Relaxed structures from a DFT study of these cases:
- tetrakis(dimethylamido)hafnium adsorbed on a full inhibitor layer of butylphosphonic acid (bound by BuPO3H2 + OH* → PC4H10O3* + H2O; 4.5 per nm²) on hydroxylated monoclinic ZrO2(-111), with 4.5 bridging OH per nm²
- the reaction [C4H10O3P]H* + Hf(NMe2)4 → [C4H10O3P]Hf(NMe2)3* + HNMe2 (Hf(NMe2)4 = tetrakis(dimethylamido)hafnium) at a full inhibitor layer of butylphosphonic acid (bound by BuPO3H2 + OH* → PC4H10O3* + H2O; 4.5 per nm²) on hydroxylated monoclinic ZrO2(-111), with 4.5 bridging OH per nm²
- the reaction O-H* + Hf(NMe2)4 → O-Hf(NMe2)3* + HNMe2 (Hf(NMe2)4 = tetrakis(dimethylamido)hafnium) at a full inhibitor layer of butylphosphonic acid (bound by BuPO3H2 + OH* → PC4H10O3* + H2O; 4.5 per nm²) on hydroxylated monoclinic ZrO2(-111), with 4.5 bridging OH per nm²
- tetrakis(dimethylamido)hafnium adsorbed on a full inhibitor layer of butylphosphonic acid (bound by BuPO3H2 + OH* → PC4H10O3* + H2O; 4.5 per nm²), less one molecule per cell, on hydroxylated monoclinic ZrO2(-111), with 4.5 bridging OH per nm²
- the reaction [C4H10O3P]H* + Hf(NMe2)4 → [C4H10O3P]Hf(NMe2)3* + HNMe2 (Hf(NMe2)4 = tetrakis(dimethylamido)hafnium) at a full inhibitor layer of butylphosphonic acid (bound by BuPO3H2 + OH* → PC4H10O3* + H2O; 4.5 per nm²), less one molecule per cell, on hydroxylated monoclinic ZrO2(-111), with 4.5 bridging OH per nm²
- the reaction O-H* + Hf(NMe2)4 → O-Hf(NMe2)3* + HNMe2 (Hf(NMe2)4 = tetrakis(dimethylamido)hafnium) at a full inhibitor layer of butylphosphonic acid (bound by BuPO3H2 + OH* → PC4H10O3* + H2O; 4.5 per nm²), less one molecule per cell, on hydroxylated monoclinic ZrO2(-111), with 4.5 bridging OH per nm²

They can include metastable forms and reference structures, such as a clean host or a free molecule. Learned potentials proposed many of the starting structures, and made any amorphous part.

A slab (C20H57O88P5Zr36), relaxed in r2SCAN+rVV10 with the first 45 atoms held:
206
Lattice="11.9703 0 0 -4.9808 11.1149 0 0 0 30" pbc="T T F"
H 0.136 2.003 6.001
H 6.455 5.707 6.001
H 0.808 9.414 6
H 7.439 2.711 6.131
H 1.79 6.416 6.131
H -3.862 10.115 6.135
O -0.314 2.757 6.399
O 6.005 6.461 6.4
O 0.357 10.167 6.4
O 7.946 3.331 6.665
O 2.297 7.037 6.664
O -3.355 10.739 6.665
O 10.665 0.424 7.316
O 5.014 4.129 7.315
O -0.636 7.834 7.316
O 4.149 0.677 7.63
O 8.146 0.699 7.563
Zr 9.684 2.355 7.648
O -1.501 4.382 7.631
O 2.496 4.404 7.561
Zr 4.033 6.059 7.648
O -3.155 8.109 7.562
O 4.819 8.087 7.63
Zr -1.617 9.764 7.648
Zr 3.741 2.632 8.046
Zr -1.91 6.337 8.046
Zr 4.411 10.042 8.046
Zr 6.226 0.108 8.101
Zr 0.575 3.813 8.1
Zr 6.894 7.518 8.101
O 1.751 2.014 8.175
O 8.07 5.719 8.178
O 2.42 9.424 8.178
Zr 0.501 0.4 8.405
Zr 6.821 4.106 8.405
Zr 1.17 7.811 8.405
O 5.89 2.14 8.743
O 0.24 5.845 8.743
O 6.559 9.55 8.743
O -0.659 2.231 9.026
O 5.661 5.936 9.027
O 0.01 9.641 9.027
O 8.57 3.07 9.241
O 2.919 6.775 9.241
O -2.731 10.48 9.241
O 3.814 3.04 9.985
O -1.845 6.729 9.989
O 4.469 10.435 9.978
O 6.684 0.194 10.321
O 1.025 3.908 10.314
O 7.353 7.603 10.319
O 0.234 0.307 10.536
O 6.569 4.029 10.548
O 0.914 7.726 10.54
Zr 5.543 2.048 10.876
Zr -0.106 5.753 10.884
Zr 6.216 9.448 10.865
O 4.25 0.467 11.007
O -1.411 4.17 11.026
O 4.908 7.868 11.014
Zr -0.279 2.34 11.136
Zr 0.406 9.745 11.145
Zr 6.061 6.057 11.163
Zr -2.671 10.957 11.233
Zr 8.622 3.554 11.251
Zr 2.971 7.253 11.261
O 9.746 1.733 11.431
O 4.111 5.445 11.449
O -1.539 9.151 11.422
Zr 8.439 0.147 11.58
Zr 2.798 3.874 11.578
Zr -2.833 7.561 11.597
O 1.801 1.882 11.791
O 8.13 5.584 11.87
O 2.447 9.271 11.877
O 7.308 2.002 12.095
O 1.662 5.696 12.088
O -3.97 9.388 12.076
O 5.13 10.241 12.437
O 4.519 2.884 12.485
O -1.107 6.616 12.489
O -0.177 2.839 13.168
O 6.158 6.578 13.186
O 0.455 10.23 13.185
O 8.962 3.688 13.44
O -2.292 11.112 13.407
O 3.302 7.36 13.473
O 8.068 0.059 13.694
O 2.464 3.758 13.694
O -3.172 7.507 13.717
O 0.158 0.187 13.814
Zr 1.475 1.737 13.871
Zr 7.878 5.496 13.991
Zr 2.192 9.175 14.013
O 6.537 3.925 14.147
O 0.899 7.591 14.201
Zr -3.616 9.541 14.238
Zr 7.688 2.087 14.27
Zr 2.048 5.752 14.307
Zr 5.203 10.755 14.431
Zr 4.602 3.406 14.483
Zr -1.1 7.06 14.546
O 5.775 1.455 14.687
Zr -1.317 3.622 14.721
O 0.119 5.102 14.665
Zr 5.031 7.38 14.725
O 6.486 8.93 14.708
Zr -0.588 10.966 14.738
O 9.718 1.646 14.767
O 4.126 5.37 14.898
O -1.606 9.109 14.973
O 3.218 1.796 15.095
O -2.354 5.472 15.088
O 3.959 9.181 15.087
O 0.487 2.076 15.773
O 6.857 6.218 15.753
O 1.073 9.954 15.772
O -3.467 10.874 16.034
H 3.196 1.578 16.055
O 7.981 2.969 16.264
H 0.697 9.21 16.268
O 1.981 6.15 16.39
O 11.033 0.051 16.482
P 0.438 0.725 16.563
O -0.383 7.124 16.635
O 4.948 3.062 16.736
O 10.362 3.486 16.888
O 5.069 7.346 16.916
O 4.102 0.667 17.077
H 6.596 0.442 17.215
H 9.958 0.835 17.246
P 6.278 6.466 17.16
P 0.782 6.405 17.301
P 9.042 2.839 17.353
H 5.511 4.381 17.368
H -0.401 4.541 17.543
P 4.981 1.789 17.606
O 6.425 1.182 17.827
O 9.296 1.359 17.8
H 7.755 8.194 17.758
O 5.933 5.137 17.893
O 0.313 5.061 17.984
H 8.445 6.602 18.035
C 7.54 7.207 18.182
C 0.764 1.136 18.271
H 1.632 1.801 18.296
H 1.874 8.256 18.264
H -0.096 1.728 18.6
H 7.909 4.459 18.681
C 1.379 7.371 18.681
C 8.508 3.576 18.892
H 7.24 10.255 18.916
H -3.009 10.611 18.917
H 3.559 2.871 19.125
C 4.531 2.379 19.236
H 2.167 6.781 19.161
H -0.475 8.356 19.17
C -3.992 11.028 19.159
H 7.834 2.836 19.335
H 5.241 3.185 19.454
H -1.795 4.801 19.5
C 7.178 7.3 19.665
C 0.288 7.753 19.676
H 10.412 3.103 19.824
C 9.66 3.899 19.844
H 6.376 8.035 19.798
H 6.774 6.341 20.006
H -0.216 6.843 20.02
H 3.772 0.59 20.182
H -3.16 8.609 20.168
C 4.509 1.375 20.383
H -2.816 6.915 20.413
H 5.481 0.879 20.46
H 10.842 1.09 20.516
C 8.373 7.674 20.534
H 1.271 9.457 20.547
C 0.879 0.25 20.648
H 1.416 1.185 20.847
C 0.829 8.511 20.882
H 5.908 10.524 21.017
C 11.403 0.369 21.115
H -3.597 10.593 21.237
C 9.181 4.091 21.278
H 8.37 4.827 21.293
H 1.643 7.935 21.335
H -1.065 9.371 21.494
H 3.225 2.605 21.591
H 8.747 3.151 21.637
C 4.181 2.079 21.698
H 4.933 2.857 21.873
H -1.244 5.486 21.876
C -0.252 8.774 21.918
C 7.996 7.806 22.002
H 7.226 8.57 22.14
H 11.34 0.681 22.159
H -0.858 3.801 22.217
C -1.668 4.534 22.207
H -0.685 7.833 22.27
H 7.597 6.865 22.389
H -3.115 8.082 22.616
H 3.349 0.383 22.762
H 0.135 9.308 22.787
C 4.122 1.142 22.894
H 5.073 0.623 23.031
H -2.018 4.663 23.233
H 3.904 1.687 23.814

A slab (C28H81HfN4O88P5Zr36), relaxed in r2SCAN+rVV10 with the first 45 atoms held:
243
Lattice="11.9703 0 0 -4.9808 11.1149 0 0 0 35" pbc="T T F"
H 0.136 2.003 6.001
H 6.455 5.707 6.001
H 0.808 9.414 6
H 7.439 2.711 6.131
H 1.79 6.416 6.131
H -3.862 10.115 6.135
O -0.314 2.757 6.399
O 6.005 6.461 6.4
O 0.357 10.167 6.4
O 7.946 3.331 6.665
O 2.297 7.037 6.664
O -3.355 10.739 6.665
O 10.665 0.424 7.316
O 5.014 4.129 7.315
O -0.636 7.834 7.316
O 4.149 0.677 7.63
O 8.146 0.699 7.563
Zr 9.684 2.355 7.648
O -1.501 4.382 7.631
O 2.496 4.404 7.561
Zr 4.033 6.059 7.648
O -3.155 8.109 7.562
O 4.819 8.087 7.63
Zr -1.617 9.764 7.648
Zr 3.741 2.632 8.046
Zr -1.91 6.337 8.046
Zr 4.411 10.042 8.046
Zr 6.226 0.108 8.101
Zr 0.575 3.813 8.1
Zr 6.894 7.518 8.101
O 1.751 2.014 8.175
O 8.07 5.719 8.178
O 2.42 9.424 8.178
Zr 0.501 0.4 8.405
Zr 6.821 4.106 8.405
Zr 1.17 7.811 8.405
O 5.89 2.14 8.743
O 0.24 5.845 8.743
O 6.559 9.55 8.743
O -0.659 2.231 9.026
O 5.661 5.936 9.027
O 0.01 9.641 9.027
O 8.57 3.07 9.241
O 2.919 6.775 9.241
O -2.731 10.48 9.241
O 3.812 3.043 9.994
O -1.843 6.725 9.988
O 4.47 10.444 9.974
O 6.683 0.199 10.314
O 1.03 3.901 10.32
O 7.352 7.604 10.317
O 0.24 0.314 10.537
O 6.568 4.029 10.548
O 0.913 7.717 10.54
Zr 5.537 2.052 10.888
Zr -0.104 5.745 10.884
Zr 6.215 9.451 10.862
O 4.245 0.471 10.994
O -1.406 4.166 11.042
O 4.906 7.87 11.012
Zr 0.409 9.741 11.116
Zr -0.265 2.338 11.151
Zr 6.059 6.056 11.16
Zr -2.674 10.965 11.235
Zr 8.619 3.554 11.251
Zr 2.972 7.247 11.259
O 9.75 1.739 11.44
O 4.11 5.442 11.449
O -1.534 9.154 11.43
Zr 8.435 0.156 11.575
Zr 2.81 3.855 11.604
Zr -2.836 7.567 11.593
O 1.814 1.879 11.819
O 8.124 5.587 11.869
O 2.449 9.272 11.862
O 7.303 2.009 12.101
O 1.666 5.675 12.099
O -3.972 9.397 12.069
O 5.13 10.255 12.423
O 4.529 2.883 12.519
O -1.116 6.607 12.484
O 0.48 10.284 13.129
O -0.142 2.843 13.182
O 6.149 6.574 13.178
O 2.687 -0.001 13.412
O 8.938 3.698 13.439
O 3.292 7.371 13.46
O 8.062 0.067 13.689
O -3.182 7.515 13.705
O 0.173 0.201 13.837
O 2.475 3.732 13.753
Zr 1.527 1.738 13.935
Zr 7.857 5.514 13.992
Zr 2.187 9.178 14
O 6.538 3.933 14.23
O 0.885 7.593 14.155
Zr -3.629 9.545 14.246
Zr 7.68 2.086 14.292
Zr 2.051 5.758 14.298
Zr 5.196 10.77 14.413
Zr -1.109 7.067 14.53
Zr 4.596 3.39 14.563
O 5.781 1.463 14.734
O 9.72 1.669 14.743
Zr -1.322 3.633 14.668
O 0.124 5.116 14.681
Zr 5.016 7.396 14.71
O 6.458 8.947 14.667
Zr -0.558 10.962 14.66
O 4.123 5.39 14.879
O -1.611 9.114 14.95
O -2.363 5.483 15.071
O 3.937 9.199 15.073
O 3.28 1.71 15.2
O 0.972 9.881 15.719
O 0.52 2.018 15.819
O 6.883 6.334 15.752
H 0.577 9.099 16.139
O -3.538 10.769 16.109
H 3.33 1.566 16.265
O 7.951 2.812 16.347
O 2.007 6.238 16.367
O 10.952 0.054 16.46
P 0.392 0.666 16.597
O -0.378 7.146 16.633
O 4.93 3.333 16.835
O 10.347 3.515 16.82
O 5.054 7.444 16.885
P 6.295 6.613 17.154
H 9.979 0.863 17.31
H 5.536 4.505 17.343
P 0.783 6.388 17.265
P 9.066 2.876 17.376
H -0.412 4.501 17.386
O 3.693 1.283 17.554
H 6.615 0.508 17.746
O 0.338 4.98 17.817
H 7.611 8.46 17.824
H 2.741 10.237 17.816
O 9.422 1.447 17.939
O 5.978 5.294 17.89
H 8.457 6.927 18.019
P 4.404 2.529 18.068
H 2.419 3.819 18.22
C 7.499 7.434 18.191
C 0.581 1.069 18.319
H 7.676 4.395 18.417
C 1.982 10.803 18.365
H 1.632 1.319 18.472
H 0.001 1.988 18.452
H 1.748 8.166 18.479
H 1.136 10.148 18.577
C 8.488 3.781 18.801
H -1.952 5.289 18.833
C 1.315 7.204 18.759
C 3.276 3.672 18.886
H 3.807 4.631 18.917
H 6.237 10.562 18.87
O 5.503 2.176 19.088
H 2.134 6.6 19.16
H 8.187 0.922 19.321
C -4.869 11.094 19.282
H -0.587 8.008 19.381
H -4.077 10.351 19.378
H -0.797 10.743 19.36
H 7.997 3.07 19.47
N 7.52 0.216 19.636
C 9.485 4.66 19.55
H 4.135 9.935 19.605
C 7.118 7.378 19.675
C 0.179 7.329 19.771
H 6.211 7.97 19.845
H -0.894 3.229 19.86
H 6.856 6.35 19.925
H -0.303 6.354 19.864
H 2.625 0.079 20.007
H 6.063 4.26 20.166
H 8.901 5.335 20.181
H 2.168 2.416 20.254
C 2.824 3.291 20.292
H -2.796 7.407 20.31
C 3.367 10.3 20.296
C -1.401 10.725 20.271
C -1.499 3.926 20.446
H 1.265 4.763 20.38
H 10.758 1.091 20.515
H -3.617 8.929 20.496
H -1.599 9.679 20.533
C 11.708 0.568 20.639
C 8.222 7.855 20.612
H 2.743 9.46 20.596
H 0.466 1.338 20.916
H 3.686 3.001 20.899
H -0.797 4.651 20.863
Hf 5.938 1.295 21.018
C 2.105 4.433 20.996
H 2.792 5.285 21.066
H 0.886 8.845 21.123
H 9.113 2.419 21.23
C 6.01 4.392 21.244
C 0.64 7.78 21.151
H 3.831 10.717 21.186
N 4.224 0.31 21.359
H 1.565 7.253 21.409
H 5.132 5.024 21.46
H 5.987 9.827 21.499
C 9.78 3.207 21.589
H 6.89 4.962 21.57
C 6.62 10.675 21.772
N 5.934 3.124 21.935
H -4.37 10.28 22.042
C 7.936 7.528 22.074
H -1.285 8.155 22.077
H 9.167 3.904 22.17
H -0.733 6.491 22.229
C -0.402 7.534 22.233
H 2.462 0.93 22.345
H 10.489 2.735 22.271
H 0.906 3.226 22.34
H 8.119 6.473 22.288
H 6.895 7.739 22.33
C 1.622 4.051 22.388
C 3.393 0.374 22.537
H 11.175 0.019 22.667
N 6.826 0.473 22.72
H -3.406 8.11 22.75
H 1.133 4.887 22.893
H 0.581 9.93 22.913
H -1.874 10.483 22.883
H 2.457 3.722 23.013
H 8.139 2.064 23.124
H -0.012 7.756 23.227
H 2.293 9.557 23.19
H 8.873 0.459 23.308
C 1.506 10.319 23.329
H 3.922 0.871 23.353
C 7.945 1.043 23.441
C 5.762 3.365 23.355
H 4.844 3.941 23.546
H 6.595 3.956 23.768
H 5.704 2.428 23.906
H 1.372 10.431 24.417
H 7.749 1.06 24.525

A slab (C26H74HfN3O88P5Zr36), relaxed in r2SCAN+rVV10 with the first 45 atoms held:
233
Lattice="11.9703 0 0 -4.9808 11.1149 0 0 0 35" pbc="T T F"
H 0.136 2.003 6.001
H 6.455 5.707 6.001
H 0.808 9.414 6
H 7.439 2.711 6.131
H 1.79 6.416 6.131
H -3.862 10.115 6.135
O -0.314 2.757 6.399
O 6.005 6.461 6.4
O 0.357 10.167 6.4
O 7.946 3.331 6.665
O 2.297 7.037 6.664
O -3.355 10.739 6.665
O 10.665 0.424 7.316
O 5.014 4.129 7.315
O -0.636 7.834 7.316
O 4.149 0.677 7.63
O 8.146 0.699 7.563
Zr 9.684 2.355 7.648
O -1.501 4.382 7.631
O 2.496 4.404 7.561
Zr 4.033 6.059 7.648
O -3.155 8.109 7.562
O 4.819 8.087 7.63
Zr -1.617 9.764 7.648
Zr 3.741 2.632 8.046
Zr -1.91 6.337 8.046
Zr 4.411 10.042 8.046
Zr 6.226 0.108 8.101
Zr 0.575 3.813 8.1
Zr 6.894 7.518 8.101
O 1.751 2.014 8.175
O 8.07 5.719 8.178
O 2.42 9.424 8.178
Zr 0.501 0.4 8.405
Zr 6.821 4.106 8.405
Zr 1.17 7.811 8.405
O 5.89 2.14 8.743
O 0.24 5.845 8.743
O 6.559 9.55 8.743
O -0.659 2.231 9.026
O 5.661 5.936 9.027
O 0.01 9.641 9.027
O 8.57 3.07 9.241
O 2.919 6.775 9.241
O -2.731 10.48 9.241
O 3.811 3.044 9.988
O -1.843 6.727 9.989
O 4.468 10.442 9.976
O 6.684 0.198 10.314
O 1.027 3.903 10.319
O 7.353 7.604 10.318
O 0.238 0.313 10.537
O 6.568 4.029 10.548
O 0.914 7.72 10.539
Zr 5.542 2.05 10.881
Zr -0.106 5.747 10.885
Zr 6.215 9.451 10.864
O 4.246 0.47 10.994
O -1.408 4.167 11.041
O 4.907 7.87 11.012
Zr 0.409 9.741 11.116
Zr -0.271 2.339 11.151
Zr 6.06 6.056 11.161
Zr -2.673 10.964 11.234
Zr 8.619 3.55 11.255
Zr 2.973 7.251 11.26
O 9.748 1.736 11.439
O -1.534 9.155 11.427
O 4.11 5.444 11.451
Zr 8.434 0.154 11.581
Zr 2.804 3.861 11.592
Zr -2.834 7.567 11.594
O 1.806 1.882 11.814
O 8.13 5.584 11.868
O 2.447 9.274 11.868
O 7.303 2.006 12.104
O 1.664 5.683 12.097
O -3.971 9.394 12.071
O 5.129 10.252 12.429
O 4.521 2.88 12.495
O -1.11 6.612 12.487
O 0.479 10.275 13.134
O -0.162 2.836 13.189
O 6.155 6.579 13.177
O 8.95 3.69 13.448
O -2.295 11.112 13.406
O 3.292 7.377 13.46
O 8.064 0.068 13.697
O 2.472 3.739 13.736
O -3.174 7.512 13.709
O 0.169 0.196 13.833
Zr 1.507 1.737 13.918
Zr 7.873 5.508 13.987
Zr 2.193 9.181 14.009
O 6.536 3.94 14.195
O 0.89 7.596 14.181
Zr -3.623 9.544 14.246
Zr 7.677 2.093 14.308
Zr 2.047 5.761 14.3
Zr 5.196 10.766 14.423
Zr 4.593 3.405 14.516
Zr -1.106 7.062 14.538
O 5.769 1.474 14.716
Zr -1.322 3.623 14.711
O 0.122 5.106 14.68
Zr 5.024 7.39 14.712
O 6.469 8.941 14.675
Zr -0.556 10.96 14.657
O 9.709 1.662 14.777
O 4.121 5.402 14.863
O -1.607 9.113 14.955
O -2.357 5.475 15.082
O 3.947 9.189 15.079
O 3.268 1.718 15.167
O 6.91 6.33 15.741
O 0.988 9.91 15.732
O 0.506 2.033 15.81
O -3.508 10.802 16.1
H 3.271 1.587 16.192
H 0.605 9.137 16.176
O 7.939 2.898 16.345
O 10.981 0.029 16.45
O 1.988 6.194 16.379
P 0.4 0.676 16.59
O -0.392 7.122 16.648
O 4.885 3.366 16.73
O 10.331 3.502 16.883
O 5.088 7.408 16.907
P 6.348 6.601 17.151
H 9.921 0.822 17.252
H 5.614 4.538 17.314
P 0.775 6.381 17.287
P 9.039 2.837 17.399
H -0.42 4.499 17.469
O 3.676 1.298 17.559
H 7.672 8.438 17.831
O 9.332 1.371 17.862
O 0.329 4.991 17.889
O 6.071 5.26 17.885
P 4.421 2.549 17.954
H 8.519 6.898 17.973
C 7.567 7.405 18.18
C 0.577 1.103 18.31
H 2.51 3.881 18.283
H -0.093 1.959 18.438
H 1.631 8.266 18.398
H 1.598 1.458 18.452
H 2.774 10.494 18.608
H 7.567 4.115 18.698
C 1.358 7.26 18.73
O 5.653 2.202 18.848
C 8.493 3.599 18.937
C 3.399 3.691 18.896
H 3.951 4.637 18.93
H -2.017 5.194 18.939
H 6.405 10.482 18.896
H 2.292 6.772 19.03
C -4.753 11.101 19.291
H -3.888 10.443 19.394
H -0.266 10.376 19.375
H 4.298 10.525 19.483
H 8.238 2.755 19.589
H -0.537 7.834 19.568
C 3.229 10.301 19.582
C 9.454 4.543 19.663
C 7.233 7.332 19.675
H -1.919 10.888 19.65
H 3.137 9.229 19.807
H 6.976 6.3 19.93
C 0.359 7.29 19.881
H 6.338 7.929 19.883
H -0.9 3.145 19.967
H 0.033 6.269 20.09
H -2.662 7.317 20.241
C -1.021 10.52 20.162
H 2.375 2.37 20.265
C 3 3.268 20.302
H 8.848 5.195 20.297
H 1.385 4.663 20.447
H -3.437 8.866 20.43
H 10.796 1.002 20.536
C -0.184 0.549 20.648
Hf 6.073 1.338 20.603
C -1.481 3.863 20.552
H 6.006 4.255 20.609
C 8.38 7.795 20.567
H -1.239 9.536 20.589
N 2.61 11.099 20.62
H 0.491 1.368 20.921
H 3.88 2.991 20.892
H -0.768 4.617 20.893
C 2.262 4.38 21.035
H 1.131 8.966 20.999
H 2.909 5.265 21.071
N 4.425 0.333 21.175
C 0.933 7.9 21.154
H 1.903 7.432 21.361
H 9.146 2.424 21.51
H 6.14 9.79 21.511
C 6.15 4.134 21.687
C 9.88 3.19 21.776
C 6.783 10.636 21.766
C 3.132 10.766 21.93
H 2.519 0.808 21.954
H 7.058 4.686 21.962
C 8.135 7.487 22.039
H -4.188 10.246 21.963
H 4.18 11.068 22.047
N 6.26 2.733 22.054
H 3.071 9.684 22.125
H 5.303 4.621 22.195
H 8.241 6.418 22.237
H -0.945 8.207 22.195
C 3.51 0.457 22.279
H 7.128 7.78 22.344
H 10.647 2.71 22.388
H 1.18 3.122 22.431
H 9.371 3.929 22.401
C 1.851 3.985 22.446
C 0.017 7.717 22.355
H -0.187 6.658 22.538
H 7.546 0.153 22.722
H -3.129 8.009 22.686
H 6.409 11.068 22.698
H -1.622 10.607 22.788
H 3.888 1.172 23.013
H 2.724 3.71 23.045
H 1.335 4.799 22.959
H 0.455 8.138 23.263
C 6.449 2.58 23.479
H 6.414 1.53 23.773
H 7.41 2.996 23.813
H 5.655 3.1 24.036
